Relaxed structures from a DFT study of P on S's site beside a vacancy of S across the layer in free-standing monolayer 2H-MoS2

They can include metastable forms and reference structures, such as a clean host or a free molecule. Learned potentials proposed many of the starting structures, and made any amorphous part.

A slab (Mo36PS70, charge -2, net moment 1 μB), relaxed in r2SCAN+rVV10:
107
Lattice="19.0338 0 0 -9.5169 16.4837 0 0 0 19" pbc="T T F"
S 6.334 7.32 7.848
S 9.517 7.327 7.842
S 12.699 7.321 7.849
S 7.928 10.088 7.842
S 11.106 10.088 7.843
S 3.103 1.812 7.912
S 6.324 1.823 7.871
S 9.517 1.824 7.859
S 12.709 1.824 7.87
S 15.931 1.814 7.912
S -1.545 4.484 7.929
S 1.544 4.482 7.929
S 4.734 4.559 7.875
S 7.923 4.57 7.852
S 11.111 4.57 7.852
S 14.3 4.559 7.876
S -3.155 7.301 7.866
S 0 7.285 7.885
S 3.154 7.3 7.865
S -4.754 10.076 7.852
S -1.583 10.063 7.86
S 1.582 10.063 7.859
S 4.754 10.076 7.851
S -3.175 12.827 7.862
S 0 12.819 7.861
S 3.174 12.827 7.861
S -6.35 12.853 7.86
S 6.351 12.853 7.859
S 9.517 12.861 7.856
S -4.78 15.584 7.892
S -1.592 15.567 7.867
S 1.592 15.567 7.866
S 4.781 15.585 7.89
S -7.958 15.672 7.906
S 7.961 15.672 7.906
Mo 4.752 2.736 9.441
Mo 7.928 2.741 9.413
Mo 11.105 2.741 9.413
Mo 14.282 2.736 9.44
Mo -3.161 5.479 9.438
Mo 3.16 5.478 9.438
Mo 6.339 5.49 9.409
Mo 9.517 5.493 9.4
Mo 12.694 5.49 9.409
Mo -4.752 8.24 9.406
Mo -1.583 8.235 9.422
Mo 1.582 8.235 9.421
Mo 4.752 8.239 9.405
Mo 7.929 8.247 9.394
Mo 11.105 8.247 9.394
Mo -6.345 11.002 9.402
Mo -3.17 10.989 9.41
Mo 0 10.986 9.414
Mo 3.17 10.989 9.409
Mo 6.345 11.002 9.401
Mo 9.517 11.006 9.396
Mo -4.758 13.741 9.424
Mo -1.585 13.734 9.419
Mo 1.585 13.734 9.418
Mo 4.758 13.741 9.423
Mo -7.937 13.766 9.421
Mo 7.938 13.766 9.42
Mo -3.172 16.481 9.431
Mo 0 16.479 9.418
Mo 3.172 16.481 9.43
Mo 3.165 0.013 9.474
Mo 15.87 0.013 9.472
Mo 0.002 0.092 9.498
Mo 1.589 2.695 9.547
Mo 17.444 2.699 9.548
Mo -0.001 5.468 9.465
S 9.517 7.332 10.947
S 7.933 10.082 10.948
S 11.1 10.081 10.948
S 6.353 1.83 10.983
S 9.517 1.831 10.968
S 12.681 1.83 10.982
S -1.588 4.576 11.038
S 1.587 4.573 11.037
S 4.76 4.579 10.977
S 7.932 4.581 10.959
S 11.101 4.581 10.959
S 14.273 4.579 10.977
S -3.174 7.325 10.974
S 0 7.327 10.987
S 3.174 7.324 10.974
S 6.346 7.33 10.954
S 12.687 7.33 10.954
S -4.763 10.075 10.957
S -1.587 10.072 10.969
S 1.587 10.072 10.968
S 4.762 10.075 10.956
S -6.354 12.828 10.968
S -3.171 12.814 10.972
S 0 12.815 10.972
S 3.171 12.814 10.971
S 6.353 12.828 10.967
S 9.517 12.833 10.959
S -7.958 15.583 11.019
S -4.748 15.558 10.998
S -1.581 15.562 10.978
S 1.582 15.562 10.977
S 4.749 15.559 10.995
S 7.958 15.584 11.018
S 3.192 1.835 11.054
S 15.841 1.834 11.054
P -0.001 1.843 11.158

A slab (Mo36PS70, charge -2, net moment 3 μB), relaxed in r2SCAN+rVV10:
107
Lattice="19.0338 0 0 -9.5169 16.4837 0 0 0 19" pbc="T T F"
S 6.327 1.821 7.916
S 9.516 1.824 7.899
S 12.705 1.822 7.914
S 4.731 4.563 7.932
S 7.921 4.571 7.895
S 11.111 4.572 7.894
S 14.3 4.564 7.929
S -3.157 7.315 7.914
S -0.001 7.299 7.942
S 3.155 7.314 7.914
S 6.334 7.321 7.894
S 9.516 7.326 7.887
S 12.699 7.321 7.894
S -4.753 10.076 7.899
S -1.583 10.067 7.907
S 1.581 10.067 7.907
S 4.752 10.076 7.898
S 7.929 10.084 7.894
S 11.104 10.084 7.895
S -6.345 12.839 7.915
S -3.175 12.825 7.908
S -0.001 12.82 7.905
S 3.173 12.825 7.907
S 6.345 12.839 7.914
S 9.517 12.851 7.931
S -4.781 15.58 7.944
S -1.593 15.566 7.908
S 1.591 15.566 7.907
S 4.781 15.58 7.941
S 3.108 1.825 7.977
S 15.923 1.825 7.974
S -1.551 4.524 7.975
S 1.549 4.524 7.977
S -7.958 15.626 7.977
S 7.959 15.627 7.978
Mo 9.516 5.491 9.442
Mo 7.928 8.243 9.442
Mo 11.104 8.243 9.442
Mo 3.171 0 9.53
Mo 15.862 0.001 9.528
Mo 4.763 2.733 9.494
Mo 7.93 2.741 9.454
Mo 11.103 2.742 9.454
Mo 14.27 2.734 9.49
Mo -3.164 5.504 9.491
Mo -0.001 5.491 9.528
Mo 3.162 5.504 9.492
Mo 6.341 5.492 9.455
Mo 12.691 5.492 9.455
Mo -4.755 8.243 9.454
Mo -1.586 8.247 9.475
Mo 1.584 8.247 9.475
Mo 4.753 8.244 9.453
Mo -6.341 10.991 9.455
Mo -3.169 10.99 9.458
Mo -0.001 10.99 9.461
Mo 3.167 10.99 9.457
Mo 6.34 10.991 9.453
Mo 9.516 10.992 9.455
Mo -7.917 13.738 9.493
Mo -4.753 13.733 9.476
Mo -1.585 13.734 9.462
Mo 1.583 13.734 9.461
Mo 4.752 13.733 9.474
Mo 7.916 13.739 9.491
Mo -3.167 16.478 9.477
Mo 0 16.478 9.458
Mo 3.166 16.479 9.474
Mo 1.642 2.778 9.618
Mo 17.392 2.777 9.614
Mo 9.518 16.419 9.619
P -0.001 1.832 11.046
S 6.365 1.828 11.03
S 9.517 1.83 11.008
S 12.669 1.828 11.028
S 4.768 4.585 11.025
S 7.934 4.579 11.002
S 11.099 4.579 11.002
S 14.264 4.584 11.024
S -3.18 7.343 11.029
S -0.001 7.349 11.045
S 3.179 7.344 11.029
S 6.347 7.329 11.002
S 9.516 7.326 10.993
S 12.685 7.328 11.002
S -4.758 10.072 11.008
S -1.587 10.082 11.02
S 1.586 10.082 11.019
S 4.757 10.073 11.007
S 7.929 10.069 11.002
S 11.103 10.069 11.002
S -6.333 12.804 11.03
S -3.164 12.814 11.021
S 0 12.819 11.016
S 3.163 12.814 11.019
S 6.332 12.804 11.028
S 9.516 12.808 11.024
S -4.736 15.554 11.048
S -1.577 15.562 11.02
S 1.577 15.562 11.019
S 4.736 15.555 11.044
S 3.223 1.825 11.113
S 15.809 1.827 11.109
S -1.608 4.623 11.109
S 1.606 4.626 11.112
S -7.9 15.525 11.113
S 7.9 15.525 11.111

A slab (Mo36PS70, charge +1, net moment 2 μB), relaxed in HSE06:
107
Lattice="18.902 0 0 -9.451 16.3696 0 0 0 19" pbc="T T F"
S 6.299 1.81 7.939
S 9.451 1.813 7.932
S 12.604 1.811 7.939
S 4.719 4.543 7.938
S 7.875 4.544 7.923
S 11.027 4.544 7.923
S 14.183 4.543 7.938
S -3.142 7.277 7.939
S 3.142 7.277 7.939
S 6.297 7.276 7.922
S 9.451 7.275 7.919
S 12.605 7.276 7.922
S -4.721 10.006 7.932
S -1.572 10 7.943
S 1.572 10 7.943
S 4.721 10.006 7.932
S 7.873 10.006 7.923
S 11.028 10.006 7.922
S -6.295 12.738 7.939
S -3.151 12.736 7.943
S 0 12.732 7.945
S 3.151 12.736 7.944
S 6.295 12.738 7.939
S 9.451 12.74 7.938
S -1.579 15.458 7.943
S 1.58 15.458 7.944
S 3.109 1.809 7.977
S 15.793 1.809 7.976
S -1.546 4.516 7.977
S 1.546 4.515 7.977
S 0 7.249 7.965
S -7.888 15.501 7.976
S -4.747 15.473 7.965
S 4.748 15.473 7.965
S 7.889 15.501 7.977
Mo 3.127 0.014 9.529
Mo 6.3 0.002 9.495
Mo 9.451 0 9.487
Mo 12.603 0.002 9.495
Mo 15.775 0.014 9.53
Mo 4.731 2.723 9.488
Mo 7.877 2.729 9.477
Mo 11.025 2.729 9.477
Mo 14.172 2.724 9.487
Mo 0 5.429 9.53
Mo -3.149 5.463 9.487
Mo 3.148 5.462 9.487
Mo 6.302 5.457 9.472
Mo 9.451 5.457 9.467
Mo 12.6 5.457 9.472
Mo -4.727 8.185 9.477
Mo -1.577 8.182 9.495
Mo 1.577 8.182 9.495
Mo 4.727 8.185 9.477
Mo 7.876 8.185 9.467
Mo 11.026 8.185 9.467
Mo -6.301 10.911 9.477
Mo -3.15 10.913 9.487
Mo 0 10.912 9.492
Mo 3.15 10.913 9.487
Mo 6.301 10.911 9.477
Mo 9.451 10.912 9.472
Mo -7.869 13.639 9.487
Mo -4.728 13.641 9.495
Mo -1.576 13.642 9.492
Mo 1.576 13.641 9.492
Mo 4.728 13.641 9.495
Mo 7.869 13.64 9.488
Mo 1.604 2.744 9.551
Mo 17.298 2.745 9.552
Mo 9.452 16.336 9.552
P 0 1.819 10.965
S 6.312 1.825 11.034
S 9.451 1.824 11.028
S 12.591 1.825 11.034
S 4.736 4.553 11.026
S 7.88 4.552 11.02
S 11.022 4.552 11.02
S 14.165 4.553 11.026
S -3.161 7.281 11.034
S 0 7.278 11.047
S 3.161 7.281 11.034
S 6.307 7.276 11.02
S 9.451 7.275 11.014
S 12.595 7.276 11.02
S -4.73 10.001 11.028
S -1.578 10.005 11.039
S 1.578 10.005 11.039
S 4.73 10 11.028
S 7.879 9.998 11.02
S 11.023 9.998 11.02
S -6.301 12.719 11.034
S -3.15 12.728 11.039
S 0 12.732 11.04
S 3.15 12.728 11.039
S 6.301 12.719 11.035
S 9.451 12.719 11.026
S -4.722 15.458 11.047
S -1.572 15.461 11.039
S 1.573 15.461 11.039
S 4.723 15.458 11.047
S 3.172 1.844 11.081
S 15.73 1.845 11.081
S -1.609 4.553 11.081
S 1.608 4.552 11.081
S -7.887 15.428 11.081
S 7.887 15.429 11.081

A slab (Mo36PS70, net moment 1 μB), relaxed in HSE06:
107
Lattice="18.902 0 0 -9.451 16.3696 0 0 0 19" pbc="T T F"
S 6.287 1.812 7.934
S 9.451 1.812 7.926
S 12.615 1.812 7.934
S 4.713 4.539 7.934
S 7.872 4.541 7.915
S 11.03 4.541 7.915
S 14.19 4.539 7.934
S -3.138 7.267 7.934
S 3.138 7.267 7.934
S 6.294 7.274 7.915
S 9.451 7.275 7.909
S 12.608 7.274 7.915
S -4.72 10.007 7.925
S -1.571 9.995 7.94
S 1.571 9.995 7.94
S 4.72 10.006 7.926
S 7.873 10.01 7.915
S 11.029 10.01 7.915
S -6.302 12.747 7.934
S -3.155 12.739 7.94
S 0 12.732 7.941
S 3.156 12.739 7.94
S 6.302 12.747 7.934
S 9.451 12.747 7.934
S -1.584 15.461 7.94
S 1.584 15.461 7.94
S 3.092 1.811 7.979
S 15.81 1.811 7.979
S -1.539 4.5 7.979
S 1.539 4.5 7.979
S 0 7.236 7.967
S -7.899 15.514 7.979
S -4.76 15.48 7.967
S 4.76 15.48 7.968
S 7.899 15.514 7.979
Mo 3.121 0.017 9.537
Mo 6.295 0.004 9.492
Mo 9.451 0 9.481
Mo 12.607 0.004 9.492
Mo 15.781 0.017 9.537
Mo 4.724 2.726 9.49
Mo 7.874 2.727 9.47
Mo 11.028 2.727 9.47
Mo 14.178 2.726 9.49
Mo 0 5.422 9.537
Mo -3.148 5.456 9.49
Mo 3.148 5.456 9.49
Mo 6.301 5.457 9.465
Mo 9.451 5.455 9.458
Mo 12.601 5.457 9.465
Mo -4.724 8.183 9.47
Mo -1.577 8.178 9.492
Mo 1.577 8.178 9.492
Mo 4.724 8.183 9.47
Mo 7.875 8.185 9.458
Mo 11.027 8.185 9.457
Mo -6.301 10.915 9.47
Mo -3.15 10.913 9.481
Mo 0 10.91 9.486
Mo 3.15 10.913 9.481
Mo 6.301 10.915 9.47
Mo 9.451 10.912 9.465
Mo -7.875 13.643 9.49
Mo -4.732 13.643 9.492
Mo -1.577 13.642 9.487
Mo 1.578 13.642 9.487
Mo 4.732 13.643 9.492
Mo 7.875 13.643 9.49
Mo 1.596 2.74 9.573
Mo 17.306 2.74 9.573
Mo 9.451 16.345 9.573
P 0 1.819 11.003
S 6.309 1.826 11.032
S 9.451 1.824 11.019
S 12.593 1.826 11.032
S 4.738 4.554 11.023
S 7.88 4.551 11.01
S 11.022 4.551 11.01
S 14.164 4.554 11.023
S -3.161 7.279 11.032
S 0 7.276 11.049
S 3.161 7.279 11.032
S 6.307 7.276 11.01
S 9.451 7.275 11.003
S 12.596 7.276 11.01
S -4.73 10.001 11.019
S -1.578 10.003 11.033
S 1.578 10.003 11.033
S 4.73 10.001 11.019
S 7.878 9.998 11.01
S 11.024 9.998 11.01
S -6.303 12.721 11.032
S -3.152 12.729 11.033
S 0 12.732 11.032
S 3.152 12.729 11.033
S 6.303 12.72 11.032
S 9.451 12.717 11.023
S -4.724 15.459 11.049
S -1.574 15.462 11.033
S 1.574 15.462 11.033
S 4.724 15.459 11.049
S 3.169 1.848 11.091
S 15.733 1.848 11.091
S -1.61 4.548 11.091
S 1.61 4.548 11.091
S -7.892 15.429 11.091
S 7.892 15.429 11.091

A slab (Mo36PS70, charge +1), relaxed in rev-vdW-DF2:
107
Lattice="19.0201 0 0 -9.5101 16.4719 0 0 0 19" pbc="T T F"
S 6.342 1.824 7.906
S 9.51 1.823 7.897
S 12.678 1.824 7.905
S 4.753 4.575 7.912
S 7.925 4.572 7.886
S 11.095 4.572 7.886
S 14.267 4.575 7.912
S -3.165 7.326 7.906
S 0 7.28 7.948
S 3.166 7.326 7.906
S 6.337 7.323 7.886
S 9.51 7.321 7.88
S 12.683 7.323 7.886
S -4.749 10.07 7.897
S -1.581 10.059 7.913
S 1.581 10.059 7.913
S 4.749 10.069 7.897
S 7.922 10.067 7.886
S 11.098 10.068 7.886
S -6.333 12.813 7.906
S -3.174 12.818 7.913
S 0 12.811 7.915
S 3.174 12.818 7.913
S 6.333 12.813 7.905
S 9.51 12.814 7.912
S -4.79 15.577 7.948
S -1.593 15.557 7.913
S 1.593 15.557 7.913
S 4.79 15.577 7.947
S 3.145 1.829 7.955
S 15.875 1.829 7.954
S -1.571 4.555 7.955
S 1.572 4.554 7.955
S -7.936 15.579 7.955
S 7.937 15.579 7.955
Mo 3.139 0.018 9.54
Mo 6.34 0.007 9.488
Mo 9.51 0 9.475
Mo 12.68 0.007 9.487
Mo 15.881 0.018 9.539
Mo 4.78 2.743 9.486
Mo 7.93 2.748 9.464
Mo 11.09 2.748 9.464
Mo 14.241 2.743 9.485
Mo -3.18 5.513 9.486
Mo 0 5.455 9.54
Mo 3.18 5.513 9.486
Mo 6.35 5.496 9.459
Mo 9.51 5.492 9.45
Mo 12.67 5.496 9.459
Mo -1.591 8.232 9.488
Mo 1.591 8.233 9.488
Mo 4.759 8.239 9.464
Mo 7.926 8.235 9.45
Mo 11.094 8.235 9.45
Mo 14.261 8.239 9.464
Mo -3.17 10.981 9.475
Mo 0 10.978 9.481
Mo 3.17 10.981 9.475
Mo 6.339 10.976 9.464
Mo 9.51 10.97 9.459
Mo 12.681 10.976 9.464
Mo -7.911 13.706 9.486
Mo -4.761 13.723 9.488
Mo -1.587 13.728 9.481
Mo 1.587 13.728 9.481
Mo 4.761 13.723 9.488
Mo 7.911 13.706 9.486
Mo 1.696 2.809 9.577
Mo 17.324 2.809 9.576
Mo 9.51 16.343 9.578
P 0 1.83 10.746
S 9.51 1.836 11.035
S 4.784 4.592 11.039
S 7.934 4.583 11.026
S 11.086 4.583 11.026
S 14.236 4.592 11.039
S 6.351 7.325 11.026
S 9.51 7.321 11.018
S 12.669 7.325 11.026
S -4.76 10.063 11.036
S -1.588 10.068 11.05
S 1.588 10.069 11.049
S 4.76 10.063 11.035
S 7.927 10.054 11.026
S 11.093 10.054 11.026
S -3.169 12.808 11.05
S 0 12.811 11.048
S 3.17 12.808 11.049
S 9.51 12.778 11.039
S -1.581 15.558 11.05
S 1.582 15.558 11.049
S 6.368 1.838 11.053
S 12.652 1.838 11.052
S 3.238 1.861 11.12
S 15.782 1.861 11.119
S -1.646 4.619 11.119
S 1.646 4.619 11.12
S -3.191 7.341 11.052
S 0 7.327 11.064
S 3.191 7.341 11.052
S -6.332 12.783 11.052
S 6.332 12.783 11.052
S -7.917 15.482 11.12
S 7.917 15.482 11.12
S -4.749 15.554 11.064
S 4.75 15.554 11.063

A slab (Mo36PS70, net moment 1 μB), relaxed in rev-vdW-DF2:
107
Lattice="19.0201 0 0 -9.5101 16.4719 0 0 0 19" pbc="T T F"
S 6.326 1.824 7.913
S 9.51 1.824 7.903
S 12.694 1.824 7.912
S 4.741 4.567 7.914
S 7.921 4.57 7.894
S 11.099 4.57 7.893
S 14.279 4.567 7.913
S -3.158 7.312 7.912
S 0 7.281 7.946
S 3.158 7.311 7.913
S 6.333 7.32 7.894
S 9.51 7.321 7.887
S 12.687 7.32 7.894
S -4.75 10.069 7.904
S -1.581 10.058 7.917
S 1.581 10.058 7.917
S 4.75 10.069 7.903
S 7.923 10.073 7.893
S 11.098 10.073 7.894
S -6.342 12.827 7.913
S -3.175 12.819 7.917
S 0 12.811 7.918
S 3.175 12.819 7.917
S 6.342 12.827 7.912
S 9.51 12.828 7.913
S -4.79 15.577 7.946
S -1.594 15.558 7.917
S 1.594 15.558 7.917
S 4.79 15.577 7.945
S 3.107 1.824 7.964
S 15.913 1.824 7.963
S -1.548 4.524 7.963
S 1.548 4.524 7.964
S -7.951 15.614 7.964
S 7.951 15.614 7.963
Mo 3.142 0.016 9.54
Mo 6.335 0.005 9.491
Mo 9.51 0 9.478
Mo 12.685 0.005 9.489
Mo 15.878 0.016 9.539
Mo 4.754 2.743 9.49
Mo 7.923 2.745 9.469
Mo 11.097 2.745 9.468
Mo 14.267 2.743 9.489
Mo -3.167 5.49 9.489
Mo 0 5.458 9.539
Mo 3.167 5.491 9.49
Mo 6.34 5.491 9.464
Mo 9.51 5.49 9.456
Mo 12.68 5.491 9.464
Mo -4.753 8.235 9.469
Mo -1.586 8.229 9.49
Mo 1.586 8.229 9.49
Mo 4.753 8.235 9.469
Mo 7.924 8.236 9.456
Mo 11.096 8.236 9.456
Mo -6.34 10.983 9.469
Mo -3.17 10.981 9.479
Mo 0 10.979 9.484
Mo 3.17 10.981 9.478
Mo 6.34 10.983 9.468
Mo 9.51 10.981 9.464
Mo -7.924 13.729 9.49
Mo -4.761 13.729 9.491
Mo -1.587 13.728 9.484
Mo 1.587 13.728 9.484
Mo 4.761 13.729 9.49
Mo 7.924 13.729 9.489
Mo 1.603 2.755 9.579
Mo 17.418 2.755 9.578
Mo 9.51 16.451 9.579
P 0 1.83 11.035
S 9.51 1.836 11.037
S 4.768 4.583 11.044
S 7.929 4.58 11.029
S 11.091 4.58 11.029
S 14.252 4.583 11.043
S 6.346 7.322 11.029
S 9.51 7.321 11.022
S 12.674 7.322 11.029
S -4.76 10.063 11.038
S 4.76 10.064 11.038
S 7.927 10.061 11.029
S 11.093 10.061 11.029
S 9.51 12.797 11.043
S 6.35 1.837 11.052
S 12.671 1.837 11.051
S 3.192 1.856 11.113
S 15.828 1.856 11.111
S -1.619 4.581 11.112
S 1.618 4.581 11.112
S -3.181 7.325 11.052
S 0 7.325 11.068
S 3.181 7.326 11.052
S -1.588 10.067 11.051
S 1.588 10.067 11.051
S -6.341 12.8 11.052
S -3.171 12.809 11.051
S 0 12.812 11.05
S 3.171 12.809 11.051
S 6.341 12.8 11.051
S -7.937 15.525 11.112
S 7.936 15.525 11.112
S -4.751 15.555 11.069
S -1.583 15.559 11.051
S 1.583 15.559 11.051
S 4.751 15.555 11.067

A slab (Mo36PS70, charge -1), relaxed in rev-vdW-DF2:
107
Lattice="19.0201 0 0 -9.5101 16.4719 0 0 0 19" pbc="T T F"
S 9.51 1.825 7.845
S 4.732 4.562 7.849
S 7.918 4.569 7.836
S 11.103 4.568 7.837
S 6.33 7.318 7.836
S 9.51 7.321 7.832
S 12.69 7.318 7.837
S -4.751 10.069 7.845
S 4.751 10.069 7.845
S 7.923 10.077 7.837
S 11.097 10.076 7.837
S 3.08 1.818 7.896
S 6.315 1.824 7.852
S 12.706 1.824 7.853
S 15.939 1.818 7.897
S -1.531 4.504 7.896
S 1.53 4.503 7.896
S 14.288 4.562 7.85
S -3.153 7.302 7.852
S 0 7.284 7.876
S 3.152 7.302 7.852
S -1.582 10.058 7.855
S 1.582 10.058 7.855
S -6.348 12.836 7.853
S -3.175 12.818 7.856
S 0 12.812 7.856
S 3.176 12.819 7.856
S 6.348 12.837 7.854
S 9.51 12.838 7.851
S -7.96 15.64 7.897
S -4.787 15.575 7.877
S -1.593 15.558 7.855
S 1.594 15.558 7.856
S 4.787 15.576 7.878
S 7.96 15.64 7.898
Mo 6.332 0.002 9.426
Mo 9.51 -0.001 9.417
Mo 12.688 0.002 9.427
Mo 4.734 2.742 9.424
Mo 7.918 2.742 9.408
Mo 11.102 2.742 9.409
Mo 14.287 2.742 9.426
Mo -3.156 5.474 9.426
Mo 3.156 5.474 9.424
Mo 6.332 5.486 9.404
Mo 9.51 5.488 9.398
Mo 12.688 5.486 9.405
Mo -4.748 8.232 9.409
Mo -1.583 8.228 9.426
Mo 1.583 8.228 9.425
Mo 4.748 8.232 9.408
Mo 7.923 8.237 9.399
Mo 11.097 8.237 9.399
Mo -6.341 10.989 9.409
Mo -3.169 10.982 9.417
Mo 0 10.979 9.422
Mo 3.169 10.982 9.417
Mo 6.34 10.989 9.409
Mo 9.51 10.99 9.405
Mo -7.933 13.747 9.426
Mo -4.761 13.733 9.426
Mo -1.587 13.727 9.422
Mo 1.587 13.727 9.422
Mo 4.761 13.733 9.427
Mo 7.933 13.747 9.427
Mo 3.144 0.015 9.467
Mo 15.877 0.015 9.469
Mo 0 0.068 9.503
Mo -1.526 2.711 9.502
Mo 1.526 2.711 9.502
Mo 0 5.46 9.467
S 6.333 1.836 10.985
S 9.51 1.834 10.976
S 12.687 1.836 10.986
S 3.147 1.852 11.034
S 15.874 1.853 11.036
S -1.592 4.544 11.034
S 1.592 4.544 11.034
S 4.752 4.574 10.98
S 7.923 4.576 10.968
S 11.096 4.577 10.969
S 14.268 4.574 10.981
S -3.172 7.312 10.986
S 0 7.32 11.003
S 3.172 7.312 10.985
S 6.34 7.319 10.968
S 9.51 7.321 10.963
S 12.68 7.319 10.969
S -4.759 10.064 10.976
S -1.587 10.065 10.987
S 1.587 10.065 10.987
S 4.758 10.064 10.976
S 7.927 10.067 10.969
S 11.094 10.067 10.969
S -6.348 12.815 10.986
S -3.172 12.81 10.987
S 0 12.811 10.988
S 3.172 12.81 10.988
S 6.349 12.814 10.987
S 9.51 12.815 10.982
S -7.955 15.567 11.035
S -4.755 15.557 11.003
S -1.585 15.559 10.987
S 1.585 15.559 10.988
S 4.755 15.557 11.005
S 7.956 15.567 11.036
P 0 1.831 11.168
